Relaxed structures: P63mc CdSe(11-20) on F-43m BAs(110)

2 cells of CdSe(11-20) on 6 of BAs(110), with [0001] along [1-10]; the film is strained by −4.1% and −4.3% in the plane and +5.0% along its normal. The learned potential PET-MAD placed the film on the substrate, for up to three pairs of terminations. DFT then relaxed up to 6 Å on each side of the interface, with the rest of the substrate held and the rest of the film rigid, and the same atoms of each slab alone.

The strained slab of P63mc CdSe(11-20) alone (44 Cd and 44 Se atoms), relaxed in r2SCAN+rVV10:
88
Lattice="6.7606 0 0 0 14.3414 0 0 0 38.4" pbc="T T F"
Se 0.441 0.361 7.656
Se 3.82 3.346 7.657
Se 0.441 7.532 7.656
Se 3.82 10.517 7.657
Cd 2.781 1.111 8.353
Cd 6.16 2.595 8.353
Cd 2.781 8.281 8.353
Cd 6.16 9.766 8.353
Cd 3.189 4.277 10.017
Cd 6.57 6.601 10.015
Cd 3.189 11.448 10.017
Cd 6.57 13.771 10.015
Se 0.547 4.082 10.168
Se 3.928 6.797 10.169
Se 0.547 11.252 10.168
Se 3.928 13.968 10.169
Se 0.529 0.51 12.347
Se 3.909 3.199 12.348
Se 0.529 7.681 12.347
Se 3.909 10.37 12.348
Cd 3.143 0.7 12.438
Cd 6.524 3.008 12.438
Cd 3.143 7.87 12.438
Cd 6.524 10.179 12.438
Se 0.552 4.156 14.654
Cd 3.168 4.227 14.654
Se 3.933 6.726 14.654
Cd 6.549 6.654 14.654
Se 0.552 11.327 14.654
Cd 3.168 11.398 14.654
Cd 6.549 13.825 14.654
Se 3.933 13.896 14.654
Se 0.552 0.571 16.927
Cd 3.168 0.642 16.927
Se 3.933 3.14 16.927
Cd 6.549 3.069 16.927
Se 0.552 7.741 16.927
Cd 3.168 7.813 16.927
Cd 6.549 10.239 16.927
Se 3.933 10.311 16.927
Se 0.552 4.156 19.2
Cd 3.168 4.227 19.2
Se 3.933 6.726 19.2
Cd 6.549 6.654 19.2
Se 0.552 11.327 19.2
Cd 3.168 11.398 19.2
Cd 6.549 13.825 19.2
Se 3.933 13.896 19.2
Se 0.552 0.571 21.473
Cd 3.168 0.642 21.473
Se 3.933 3.14 21.473
Cd 6.549 3.069 21.473
Se 0.552 7.741 21.473
Cd 3.168 7.813 21.473
Cd 6.549 10.239 21.473
Se 3.933 10.311 21.473
Se 0.552 4.156 23.745
Cd 3.168 4.227 23.746
Se 3.933 6.726 23.746
Cd 6.549 6.654 23.746
Se 0.552 11.327 23.745
Cd 3.168 11.398 23.746
Cd 6.549 13.825 23.746
Se 3.933 13.896 23.746
Cd 3.143 0.7 25.962
Cd 6.524 3.009 25.962
Cd 3.143 7.87 25.962
Cd 6.524 10.179 25.962
Se 0.528 0.511 26.054
Se 3.909 3.199 26.052
Se 0.528 7.681 26.054
Se 3.909 10.369 26.052
Se 0.546 4.081 28.232
Se 3.927 6.798 28.23
Se 0.546 11.251 28.232
Se 3.927 13.969 28.23
Cd 3.188 4.277 28.383
Cd 6.569 6.6 28.385
Cd 3.188 11.448 28.383
Cd 6.569 13.771 28.385
Cd 2.78 1.112 30.046
Cd 6.161 2.597 30.048
Cd 2.78 8.283 30.046
Cd 6.161 9.767 30.048
Se 0.439 0.362 30.744
Se 3.822 3.346 30.742
Se 0.439 7.533 30.744
Se 3.822 10.517 30.742
